Relaxed structures from a DFT study of Cu on Rh's site at the intrinsic stacking fault on (111) in Rh (Fm-3m)

They can include metastable forms and reference structures, such as a clean host or a free molecule. Learned potentials proposed many of the starting structures, and made any amorphous part.

A guest at one site (CuRh131), relaxed in r2SCAN:
132
Lattice="8.0634 -4.6554 0 0 9.3109 0 0 0 24.1441" pbc="T T T"
Rh 4.032 -2.327 0
Rh 6.719 -2.327 0
Rh 0 0 -0.002
Rh 2.687 0 -0.002
Rh 5.376 0 0
Rh 1.344 2.327 -0.002
Rh 4.032 2.328 0
Rh 6.719 2.328 0
Rh 0 4.655 0
Rh 2.688 4.655 0
Rh 5.376 4.655 0
Rh 1.344 6.983 0
Rh 5.375 -3.103 2.195
Rh 1.344 -0.776 2.194
Rh 4.033 -0.777 2.195
Rh 6.719 -0.776 2.195
Rh 0 1.552 2.194
Rh 2.688 1.552 2.194
Rh 5.376 1.552 2.195
Rh 1.344 3.881 2.195
Rh 4.032 3.879 2.195
Rh 6.718 3.879 2.195
Rh 0 6.207 2.195
Rh 2.687 6.207 2.195
Rh 2.689 -1.551 4.388
Rh 5.379 -1.554 4.397
Rh 1.344 0.776 4.393
Rh 4.032 0.774 4.388
Rh 6.72 0.776 4.389
Rh 0.001 3.104 4.388
Rh 2.686 3.104 4.388
Rh 5.372 3.101 4.397
Rh 8.062 3.105 4.388
Rh 1.344 5.436 4.397
Rh 4.032 5.431 4.389
Rh 6.72 5.43 4.388
Rh 6.718 -2.327 6.586
Rh 0.001 0 6.588
Rh 2.687 0 6.588
Rh 5.375 0.001 6.589
Rh 8.063 -0.002 6.589
Rh 1.344 2.327 6.588
Rh 4.033 2.329 6.586
Rh 6.721 2.328 6.589
Rh 2.689 4.654 6.589
Rh 5.377 4.657 6.589
Rh 1.344 6.981 6.586
Rh 4.03 6.983 6.589
Rh 5.378 -3.102 8.782
Rh 1.344 -0.771 8.781
Rh 4.024 -0.771 8.782
Rh 6.719 -0.779 8.782
Rh 0.004 1.549 8.781
Rh 2.683 1.549 8.781
Rh 5.373 1.554 8.782
Rh 1.344 3.871 8.782
Rh 4.032 3.876 8.782
Rh 6.727 3.884 8.782
Rh 0.003 6.209 8.782
Rh 2.685 6.209 8.782
Rh 6.728 -3.884 10.967
Rh 5.375 -1.552 10.969
Rh 2.687 -1.542 10.967
Cu 1.344 0.776 10.962
Rh 4.023 0.771 10.967
Rh 6.72 0.776 10.966
Rh 0.008 3.098 10.967
Rh 2.679 3.098 10.967
Rh 5.376 3.104 10.969
Rh 1.344 5.431 10.969
Rh 4.032 5.431 10.966
Rh 0.001 7.769 10.967
Rh 5.379 -3.102 13.172
Rh 1.344 -0.768 13.163
Rh 4.03 -0.775 13.17
Rh 6.72 -0.78 13.172
Rh 0.007 1.548 13.163
Rh 2.681 1.548 13.163
Rh 5.372 1.553 13.172
Rh 1.344 3.878 13.17
Rh 4.031 3.876 13.172
Rh 6.721 3.88 13.17
Rh 0.003 6.21 13.172
Rh 2.685 6.21 13.172
Rh 1.344 0.776 15.346
Rh 6.72 -3.879 15.361
Rh 2.687 -1.552 15.361
Rh 5.375 -1.551 15.36
Rh 4.031 0.777 15.361
Rh 6.72 0.776 15.36
Rh 0 3.103 15.361
Rh 2.688 3.103 15.361
Rh 5.377 3.104 15.36
Rh 1.344 5.43 15.36
Rh 4.032 5.431 15.36
Rh 0.001 7.759 15.361
Rh 4.031 -2.327 17.551
Rh 6.719 -2.327 17.556
Rh 0.002 0.001 17.553
Rh 2.686 0.001 17.553
Rh 5.374 0 17.551
Rh 1.344 2.325 17.553
Rh 4.032 2.328 17.556
Rh 6.72 2.329 17.551
Rh 0 4.654 17.551
Rh 2.687 4.654 17.551
Rh 5.377 4.656 17.551
Rh 1.344 6.983 17.556
Rh 5.375 -3.103 19.751
Rh 1.344 -0.776 19.753
Rh 4.032 -0.776 19.75
Rh 6.719 -0.776 19.751
Rh 0 1.552 19.753
Rh 2.688 1.552 19.753
Rh 5.376 1.552 19.751
Rh 1.344 3.879 19.75
Rh 4.032 3.88 19.751
Rh 6.72 3.88 19.75
Rh 0 6.207 19.751
Rh 2.688 6.207 19.751
Rh 6.719 -3.88 21.948
Rh 2.688 -1.552 21.948
Rh 5.375 -1.551 21.947
Rh 1.344 0.776 21.949
Rh 4.032 0.776 21.948
Rh 6.72 0.776 21.947
Rh 0 3.104 21.948
Rh 2.688 3.104 21.948
Rh 5.377 3.104 21.947
Rh 1.344 5.43 21.947
Rh 4.032 5.431 21.947
Rh 0 7.759 21.948

A guest at one site (CuRh131), relaxed in r2SCAN:
132
Lattice="8.0634 -4.6554 0 0 9.3109 0 0 0 24.1441" pbc="T T T"
Rh 4.031 -2.327 0.001
Rh 6.72 -2.327 0.001
Rh -0.001 0 -0.001
Rh 2.688 0 0
Rh 5.376 0 -0.001
Rh 1.344 2.328 0
Rh 4.031 2.328 0
Rh 6.719 2.328 0.001
Rh 0 4.655 0.001
Rh 2.688 4.656 -0.001
Rh 5.376 4.655 0.001
Rh 1.344 6.983 0.001
Rh 5.376 -3.104 2.194
Rh 8.062 -3.105 2.192
Rh 4.033 -0.776 2.192
Rh 6.724 -0.778 2.202
Rh 2.688 1.552 2.196
Rh 5.377 1.551 2.192
Rh 1.344 3.881 2.192
Rh 4.031 3.881 2.192
Rh 6.715 3.877 2.202
Rh 0 6.207 2.194
Rh 2.688 6.212 2.202
Rh 1.342 8.534 2.192
Rh 6.722 -3.878 4.391
Rh 2.688 -1.55 4.39
Rh 5.373 -1.551 4.391
Rh 1.345 0.777 4.387
Rh 4.03 0.777 4.387
Rh 6.718 0.778 4.391
Rh 0.001 3.103 4.39
Rh 2.688 3.102 4.387
Rh 5.374 3.103 4.39
Rh 1.343 5.429 4.391
Rh 4.032 5.429 4.391
Rh 0.003 7.76 4.391
Rh 6.719 -2.324 6.588
Rh 0.006 0.004 6.591
Rh 2.688 0 6.584
Rh 5.369 0.004 6.591
Rh 8.06 -0.002 6.588
Rh 1.344 2.328 6.584
Rh 4.031 2.328 6.584
Rh 6.72 2.331 6.588
Rh 2.688 4.648 6.591
Rh 5.379 4.654 6.588
Rh 1.347 6.981 6.588
Rh 4.029 6.981 6.588
Rh 5.376 -3.104 8.776
Rh 1.351 -0.765 8.778
Rh 4.025 -0.765 8.778
Rh 6.719 -0.776 8.779
Rh 0.013 1.552 8.778
Cu 2.688 1.552 8.758
Rh 5.363 1.552 8.778
Rh 1.35 3.868 8.778
Rh 4.026 3.868 8.778
Rh 6.72 3.88 8.779
Rh 0 6.207 8.776
Rh 2.688 6.207 8.779
Rh 2.688 -1.552 10.96
Rh 5.377 -1.548 10.964
Rh 1.357 0.783 10.957
Rh 4.019 0.783 10.957
Rh 6.717 0.773 10.964
Rh 0 3.104 10.96
Rh 2.688 3.089 10.957
Rh 5.376 3.104 10.96
Rh 8.062 3.107 10.964
Rh 1.348 5.431 10.964
Rh 4.028 5.431 10.964
Rh 6.722 5.428 10.964
Rh 5.376 -3.104 13.173
Rh 1.344 -0.775 13.171
Rh 4.032 -0.775 13.171
Rh 6.718 -0.775 13.174
Rh 0.001 1.551 13.171
Rh 2.688 1.552 13.161
Rh 5.375 1.551 13.171
Rh 1.345 3.879 13.171
Rh 4.031 3.879 13.171
Rh 6.721 3.88 13.174
Rh 0 6.207 13.173
Rh 2.688 6.206 13.174
Rh 6.719 -3.879 15.362
Rh 2.688 -1.551 15.362
Rh 5.376 -1.553 15.362
Rh 1.344 0.776 15.362
Rh 4.032 0.776 15.362
Rh 6.72 0.776 15.362
Rh 0 3.103 15.362
Rh 2.688 3.104 15.362
Rh 5.375 3.103 15.362
Rh 1.343 5.432 15.362
Rh 4.032 5.432 15.362
Rh 0 7.758 15.362
Rh 4.031 -2.327 17.555
Rh 6.721 -2.328 17.555
Rh 0 0 17.555
Rh 2.688 0.001 17.555
Rh 5.375 0 17.555
Rh 1.345 2.327 17.555
Rh 4.031 2.327 17.555
Rh 6.718 2.328 17.555
Rh 0.001 4.654 17.555
Rh 2.688 4.655 17.555
Rh 5.375 4.654 17.555
Rh 1.344 6.984 17.555
Rh 5.376 -3.104 19.754
Rh 1.344 -0.777 19.753
Rh 4.032 -0.777 19.753
Rh 6.719 -0.776 19.754
Rh -0.001 1.552 19.753
Rh 2.688 1.552 19.755
Rh 5.376 1.552 19.753
Rh 1.343 3.88 19.753
Rh 4.032 3.88 19.753
Rh 6.72 3.88 19.754
Rh 0 6.207 19.754
Rh 2.688 6.207 19.754
Rh 6.72 -3.88 21.95
Rh 2.688 -1.552 21.95
Rh 5.376 -1.552 21.95
Rh 1.344 0.776 21.947
Rh 4.031 0.776 21.947
Rh 6.719 0.776 21.95
Rh 0 3.104 21.95
Rh 2.688 3.103 21.947
Rh 5.376 3.104 21.95
Rh 1.344 5.431 21.95
Rh 4.032 5.431 21.95
Rh 0 7.759 21.95

A guest at one site (CuRh131), relaxed in r2SCAN:
132
Lattice="8.0634 -4.6554 0 0 9.3109 0 0 0 24.1441" pbc="T T T"
Rh 4.036 -2.33 0.007
Rh 6.72 -2.327 -0.002
Rh 0 0 0.002
Rh 2.688 -0.001 -0.002
Rh 5.376 0 0
Rh 1.343 2.329 -0.002
Rh 4.028 2.325 0.007
Rh 6.718 2.328 -0.002
Rh 0 4.66 0.007
Rh 2.688 4.655 0
Rh 5.375 4.654 -0.002
Rh 1.345 6.983 -0.002
Rh 5.377 -3.105 2.196
Rh 1.343 -0.775 2.193
Rh 4.03 -0.773 2.195
Rh 6.718 -0.779 2.195
Rh 0 1.551 2.193
Rh 2.686 1.551 2.196
Rh 5.379 1.552 2.195
Rh 1.345 3.877 2.195
Rh 4.034 3.882 2.195
Rh 6.72 3.88 2.193
Rh 0 6.209 2.196
Rh 2.685 6.208 2.195
Rh 6.723 -3.882 4.39
Rh 5.373 -1.554 4.389
Rh 2.682 -1.549 4.393
Rh 1.34 0.774 4.39
Rh 4.031 0.779 4.389
Rh 6.723 0.775 4.389
Rh 0 3.097 4.393
Rh 2.69 3.101 4.389
Rh 5.381 3.107 4.393
Rh 1.341 5.43 4.389
Rh 4.032 5.435 4.389
Rh 0 7.764 4.39
Rh 4.031 -2.328 6.583
Rh 6.724 -2.335 6.584
Cu 0 0 6.58
Rh 2.679 0 6.584
Rh 5.376 0 6.584
Rh 1.34 2.32 6.584
Rh 4.032 2.328 6.583
Rh 6.724 2.335 6.584
Rh 0 4.655 6.583
Rh 2.688 4.655 6.584
Rh 5.384 4.656 6.584
Rh 1.339 6.99 6.584
Rh 5.381 -3.106 8.769
Rh 1.338 -0.773 8.771
Rh 4.031 -0.78 8.773
Rh 6.723 -0.775 8.773
Rh 0 1.545 8.771
Rh 2.683 1.549 8.769
Rh 5.373 1.555 8.773
Rh 1.34 3.88 8.773
Rh 4.033 3.876 8.773
Rh 6.725 3.883 8.771
Rh 0 6.213 8.769
Rh 2.691 6.21 8.773
Rh 6.719 -3.879 10.966
Rh 5.377 -1.552 10.961
Rh 2.683 -1.549 10.963
Rh 1.344 0.776 10.966
Rh 4.031 0.775 10.961
Rh 6.719 0.777 10.961
Rh 0 3.098 10.963
Rh 2.686 3.103 10.961
Rh 5.381 3.106 10.963
Rh 1.344 5.433 10.961
Rh 4.033 5.43 10.961
Rh 0 7.758 10.966
Rh 5.374 -3.103 13.175
Rh 1.344 -0.776 13.175
Rh 4.03 -0.776 13.171
Rh 6.72 -0.777 13.171
Rh 0 1.552 13.175
Rh 2.69 1.553 13.175
Rh 5.376 1.553 13.171
Rh 1.343 3.878 13.171
Rh 4.033 3.88 13.171
Rh 6.719 3.879 13.175
Rh 0 6.205 13.175
Rh 2.687 6.208 13.171
Rh 6.719 -3.879 15.364
Rh 2.689 -1.552 15.364
Rh 5.377 -1.552 15.363
Rh 1.344 0.776 15.364
Rh 4.031 0.775 15.363
Rh 6.719 0.777 15.363
Rh 0 3.105 15.364
Rh 2.687 3.104 15.363
Rh 5.375 3.103 15.364
Rh 1.344 5.432 15.363
Rh 4.032 5.43 15.363
Rh 0 7.758 15.364
Rh 4.032 -2.328 17.558
Rh 6.719 -2.328 17.556
Rh 0 0 17.557
Rh 2.688 0 17.556
Rh 5.376 0 17.557
Rh 1.344 2.328 17.556
Rh 4.032 2.328 17.558
Rh 6.72 2.328 17.556
Rh 0 4.655 17.558
Rh 2.688 4.655 17.557
Rh 5.376 4.656 17.556
Rh 1.344 6.983 17.556
Rh 5.376 -3.104 19.756
Rh 1.344 -0.776 19.752
Rh 4.032 -0.776 19.755
Rh 6.72 -0.776 19.755
Rh 0 1.552 19.752
Rh 2.688 1.552 19.756
Rh 5.375 1.552 19.755
Rh 1.344 3.88 19.755
Rh 4.032 3.879 19.755
Rh 6.72 3.88 19.752
Rh 0 6.207 19.756
Rh 2.688 6.207 19.755
Rh 6.72 -3.88 21.95
Rh 2.688 -1.552 21.95
Rh 1.344 0.776 21.95
Rh 0 3.104 21.95
Rh 5.376 3.104 21.95
Rh 0 7.759 21.95
Rh 5.375 -1.552 21.951
Rh 4.032 0.776 21.951
Rh 6.72 0.776 21.951
Rh 2.688 3.104 21.951
Rh 1.344 5.431 21.951
Rh 4.032 5.432 21.951

A guest at one site (CuRh131), relaxed in r2SCAN:
132
Lattice="8.0634 -4.6554 0 0 9.3109 0 0 0 24.1441" pbc="T T T"
Rh 6.72 -2.324 0.001
Rh 0.006 0.003 0.004
Rh 2.688 0.005 0.003
Rh 5.37 0.003 0.004
Rh 8.061 -0.002 0.001
Rh 1.348 2.325 0.003
Rh 4.028 2.325 0.003
Rh 6.719 2.331 0.001
Rh 2.688 4.649 0.004
Rh 5.378 4.653 0.001
Rh 1.347 6.982 0.001
Rh 4.029 6.982 0.001
Rh 5.376 -3.104 2.192
Rh 1.348 -0.768 2.193
Rh 4.027 -0.768 2.193
Rh 6.72 -0.776 2.192
Rh 0.009 1.552 2.193
Cu 2.688 1.552 2.193
Rh 5.366 1.552 2.193
Rh 1.349 3.871 2.193
Rh 4.027 3.871 2.193
Rh 6.719 3.879 2.192
Rh 0 6.207 2.192
Rh 2.688 6.207 2.192
Rh 2.688 -1.545 4.381
Rh 5.379 -1.55 4.384
Rh 1.347 0.778 4.383
Rh 4.028 0.778 4.383
Rh 6.719 0.772 4.384
Rh 0.006 3.1 4.381
Rh 2.688 3.1 4.383
Rh 5.37 3.1 4.381
Rh 8.06 3.106 4.384
Rh 1.347 5.433 4.384
Rh 4.028 5.433 4.384
Rh 6.72 5.428 4.384
Rh 4.033 -2.324 6.581
Rh 6.722 -2.331 6.581
Rh 0.002 0.001 6.581
Rh 2.688 0.001 6.582
Rh 5.373 0.001 6.581
Rh 1.345 2.327 6.582
Rh 4.031 2.327 6.582
Rh 6.717 2.325 6.581
Rh 0.004 4.655 6.581
Rh 2.688 4.653 6.581
Rh 5.372 4.655 6.581
Rh 1.342 6.986 6.581
Rh 5.376 -3.104 8.775
Rh 1.345 -0.777 8.776
Rh 4.031 -0.777 8.776
Rh 6.716 -0.774 8.767
Rh -0.001 1.553 8.776
Rh 2.688 1.552 8.772
Rh 5.376 1.553 8.776
Rh 1.342 3.88 8.776
Rh 4.033 3.88 8.776
Rh 6.723 3.882 8.767
Rh 0 6.207 8.775
Rh 2.688 6.203 8.767
Rh 6.72 -3.879 10.963
Rh 2.688 -1.551 10.964
Rh 5.375 -1.552 10.963
Rh 1.344 0.776 10.964
Rh 4.032 0.776 10.964
Rh 6.719 0.776 10.963
Rh 0.001 3.103 10.964
Rh 2.688 3.104 10.964
Rh 5.375 3.103 10.964
Rh 1.344 5.431 10.963
Rh 4.032 5.431 10.963
Rh 0 7.759 10.963
Rh 5.376 -3.104 13.173
Rh 1.344 -0.776 13.175
Rh 4.032 -0.776 13.175
Rh 6.719 -0.776 13.175
Rh 0 1.552 13.175
Rh 2.688 1.552 13.174
Rh 5.376 1.552 13.175
Rh 1.344 3.88 13.175
Rh 4.032 3.88 13.175
Rh 6.72 3.88 13.175
Rh 0 6.207 13.173
Rh 2.688 6.207 13.175
Rh 6.719 -3.88 15.367
Rh 2.688 -1.552 15.366
Rh 5.376 -1.552 15.367
Rh 1.344 0.776 15.364
Rh 4.031 0.776 15.364
Rh 6.72 0.775 15.367
Rh 0 3.104 15.366
Rh 2.688 3.103 15.364
Rh 5.376 3.104 15.366
Rh 1.344 5.432 15.367
Rh 4.032 5.432 15.367
Rh -0.001 7.759 15.367
Rh 4.032 -2.327 17.559
Rh 6.72 -2.328 17.559
Rh 0 0 17.558
Rh 2.688 0 17.558
Rh 5.375 0 17.558
Rh 1.344 2.328 17.558
Rh 4.032 2.328 17.558
Rh 6.719 2.328 17.559
Rh 0 4.655 17.559
Rh 2.688 4.655 17.558
Rh 5.375 4.655 17.559
Rh 1.344 6.984 17.559
Rh 5.376 -3.104 19.755
Rh 1.343 -0.776 19.754
Rh 4.033 -0.776 19.754
Rh 6.723 -0.778 19.763
Rh -0.001 1.551 19.754
Rh 2.688 1.552 19.758
Rh 5.376 1.551 19.754
Rh 1.344 3.881 19.754
Rh 4.031 3.881 19.754
Rh 6.716 3.877 19.763
Rh 0 6.207 19.755
Rh 2.688 6.212 19.763
Rh 6.722 -3.877 21.952
Rh 2.688 -1.551 21.951
Rh 5.372 -1.551 21.952
Rh 1.345 0.777 21.95
Rh 4.03 0.777 21.95
Rh 6.717 0.778 21.952
Rh 0.001 3.103 21.951
Rh 2.688 3.102 21.95
Rh 5.375 3.103 21.951
Rh 1.343 5.428 21.952
Rh 4.033 5.428 21.952
Rh 0.003 7.76 21.952

A guest at one site (CuRh131), relaxed in r2SCAN:
132
Lattice="8.0634 -4.6554 0 0 9.3109 0 0 0 24.1441" pbc="T T T"
Rh 4.032 -2.328 -0.002
Rh 6.724 -2.336 -0.002
Cu 0 0 -0.002
Rh 2.679 0 -0.002
Rh 5.376 0 -0.002
Rh 1.339 2.32 -0.002
Rh 4.032 2.328 -0.002
Rh 6.724 2.336 -0.002
Rh 0 4.655 -0.002
Rh 2.688 4.655 -0.002
Rh 5.385 4.655 -0.002
Rh 1.339 6.991 -0.002
Rh 5.381 -3.107 2.186
Rh 1.339 -0.773 2.189
Rh 4.031 -0.779 2.189
Rh 6.723 -0.775 2.189
Rh 0 1.546 2.189
Rh 2.682 1.549 2.186
Rh 5.373 1.554 2.189
Rh 1.341 3.88 2.189
Rh 4.033 3.876 2.189
Rh 6.724 3.882 2.189
Rh 0 6.214 2.186
Rh 2.69 6.21 2.189
Rh 6.72 -3.88 4.386
Rh 2.687 -1.551 4.384
Rh 5.379 -1.552 4.383
Rh 1.343 0.775 4.386
Rh 4.029 0.773 4.383
Rh 6.718 0.779 4.383
Rh 0 3.103 4.384
Rh 2.684 3.103 4.383
Rh 5.376 3.104 4.384
Rh 1.345 5.435 4.383
Rh 4.034 5.429 4.383
Rh 0 7.76 4.386
Rh 4.028 -2.325 6.574
Rh 6.718 -2.328 6.584
Rh 0 0 6.58
Rh 2.688 0.001 6.584
Rh 5.376 0 6.582
Rh 1.345 2.328 6.584
Rh 4.036 2.33 6.574
Rh 6.72 2.327 6.584
Rh 0 4.651 6.574
Rh 2.688 4.655 6.582
Rh 5.375 4.657 6.584
Rh 1.343 6.982 6.584
Rh 5.374 -3.103 8.774
Rh 1.344 -0.776 8.775
Rh 4.031 -0.776 8.774
Rh 6.72 -0.776 8.774
Rh 0 1.551 8.775
Rh 2.689 1.553 8.774
Rh 5.376 1.552 8.774
Rh 1.344 3.879 8.774
Rh 4.032 3.879 8.774
Rh 6.72 3.88 8.775
Rh 0 6.206 8.774
Rh 2.688 6.208 8.774
Rh 6.72 -3.88 10.966
Rh 2.688 -1.552 10.964
Rh 5.376 -1.552 10.964
Rh 1.344 0.776 10.966
Rh 4.032 0.776 10.964
Rh 6.72 0.776 10.964
Rh 0 3.104 10.964
Rh 2.688 3.103 10.964
Rh 5.376 3.104 10.964
Rh 1.344 5.431 10.964
Rh 4.032 5.432 10.964
Rh 0 7.759 10.966
Rh 5.376 -3.104 13.177
Rh 1.344 -0.776 13.174
Rh 4.032 -0.776 13.177
Rh 6.72 -0.776 13.177
Rh 0 1.552 13.174
Rh 2.688 1.552 13.177
Rh 5.376 1.552 13.177
Rh 1.344 3.88 13.177
Rh 4.032 3.879 13.177
Rh 6.72 3.88 13.174
Rh 0 6.207 13.177
Rh 2.688 6.207 13.177
Rh 6.72 -3.88 15.366
Rh 2.689 -1.553 15.367
Rh 5.376 -1.552 15.367
Rh 1.344 0.776 15.366
Rh 4.031 0.776 15.367
Rh 6.72 0.776 15.367
Rh 0 3.105 15.367
Rh 2.688 3.103 15.367
Rh 5.374 3.103 15.367
Rh 1.344 5.432 15.367
Rh 4.032 5.431 15.367
Rh 0 7.76 15.366
Rh 4.036 -2.33 17.566
Rh 6.72 -2.327 17.557
Rh 0 0 17.561
Rh 2.688 -0.001 17.557
Rh 5.376 0 17.558
Rh 1.343 2.329 17.557
Rh 4.028 2.325 17.566
Rh 6.718 2.328 17.557
Rh 0 4.66 17.566
Rh 2.688 4.655 17.558
Rh 5.375 4.654 17.557
Rh 1.345 6.983 17.557
Rh 5.376 -3.104 19.757
Rh 1.343 -0.775 19.755
Rh 4.029 -0.773 19.758
Rh 6.718 -0.779 19.758
Rh 0 1.551 19.755
Rh 2.687 1.551 19.757
Rh 5.379 1.552 19.758
Rh 1.345 3.876 19.758
Rh 4.034 3.882 19.758
Rh 6.72 3.88 19.755
Rh 0 6.208 19.757
Rh 2.684 6.208 19.758
Rh 6.724 -3.882 21.952
Rh 5.373 -1.554 21.952
Rh 2.682 -1.549 21.955
Rh 1.339 0.773 21.952
Rh 4.031 0.779 21.952
Rh 6.723 0.775 21.952
Rh 0 3.097 21.955
Rh 2.69 3.101 21.952
Rh 5.381 3.107 21.955
Rh 1.341 5.43 21.952
Rh 4.033 5.435 21.952
Rh 0 7.765 21.952
